Relaxed point defects in SbAg3Ta2Te12Cs6 (C2/c)

Each is one defect in a periodic cell, named by the atoms that it adds and removes. Nearby atoms may have rearranged, and its site needn't be the most stable one. Unless it was free, the lattice is the bulk crystal's, which may come from another functional.

One Ag vacancy (Ag11Cs24Sb4Ta8Te48), relaxed in r2SCAN+rVV10:
95
Lattice="14.8266 0 -0.0648 -22.1818 0 -12.9694 29.6532 19.865 -0.1296" pbc="T T T"
Cs 2.058 7.516 -11.561
Te 4.22 10.716 -11.59
Cs 9.413 17.38 -11.591
Cs -5.508 4.113 -11.481
Cs 9.055 10.762 -11.461
Cs 2.023 13.969 -11.505
Te 14.453 17.323 -11.481
Te -18.001 0.797 -11.403
Cs -13.121 0.781 -11.39
Te -0.287 4.428 -11.371
Te -0.289 10.84 -11.351
Te 11.447 13.75 -11.395
Te 6.985 14.294 -11.362
Te 18.849 17.316 -11.425
Te -7.704 0.918 -11.314
Te -10.767 3.841 -11.311
Te -3.362 7.348 -11.33
Te -7.806 7.447 -11.342
Ta 13.017 12.297 -9.857
Ag 13.017 15.406 -9.857
Ta 20.43 15.852 -9.889
Sb 13.017 18.985 -9.857
Ag 20.43 19.032 -9.889
Ta -9.223 2.382 -9.759
Ag -1.81 2.747 -9.792
Ag 5.604 5.517 -9.824
Ta -1.81 5.892 -9.792
Ag -1.81 9.092 -9.792
Sb 5.604 9.208 -9.824
Te 19.048 14.294 -8.351
Te 22.012 17.316 -8.353
Te -0.258 7.348 -8.253
Te 11.496 10.84 -8.298
Cs 16.979 10.762 -8.252
Te 14.586 13.75 -8.318
Te 26.407 17.323 -8.297
Te -10.742 0.918 -8.204
Te -7.679 3.841 -8.207
Te -3.332 4.428 -8.213
Te 4.187 7.447 -8.242
Cs -5.325 0.781 -8.129
Te -0.445 0.797 -8.116
Cs 1.888 4.113 -8.102
Cs 9.149 7.516 -8.087
Te 6.987 10.716 -8.058
Cs 9.184 13.969 -8.144
Cs 16.62 17.38 -8.122
Cs 13.14 12.351 -5.078
Cs 20.427 15.778 -5.084
Te 22.762 19.04 -5.059
Cs 5.723 2.416 -5.029
Cs 13.013 5.856 -5.03
Cs 5.36 9.13 -4.952
Te 15.363 9.123 -5.036
Te 18.121 12.471 -4.964
Te 25.613 15.417 -4.973
Te 33.044 18.966 -4.962
Cs 27.609 19.069 -5.042
Te -4.122 2.524 -4.873
Te 7.72 6.106 -4.851
Te 10.807 9.02 -4.861
Te 22.534 12.504 -4.889
Te 29.958 16.051 -4.945
Te 0.317 2.586 -4.823
Te 3.394 5.496 -4.849
Ag 24.108 10.764 -3.372
Ta 24.108 13.957 -3.372
Ag 24.108 17.091 -3.372
Ta 31.521 17.507 -3.404
Ag 1.868 0.848 -3.275
Sb 9.281 0.856 -3.307
Ta 1.868 4.036 -3.275
Ag 9.281 4.45 -3.307
Ag 16.694 7.177 -3.34
Ta 9.281 7.562 -3.307
Sb 16.694 10.804 -3.34
Ag 16.694 14.393 -3.34
Te 25.681 12.504 -1.855
Te 33.084 16.051 -1.864
Te 15.169 5.496 -1.765
Te 10.842 6.106 -1.763
Te 22.582 9.02 -1.818
Te 30.094 12.471 -1.779
Te 22.603 15.417 -1.771
Te 29.998 18.966 -1.847
Cs 35.433 19.069 -1.767
Te 7.858 2.524 -1.677
Te 3.419 2.586 -1.726
Cs 13.203 9.13 -1.662
Cs 27.789 15.778 -1.66
Te 40.28 19.04 -1.75
Cs 12.839 2.416 -1.586
Cs 20.376 5.856 -1.649
Te 18.026 9.123 -1.643
Cs 20.249 12.351 -1.601
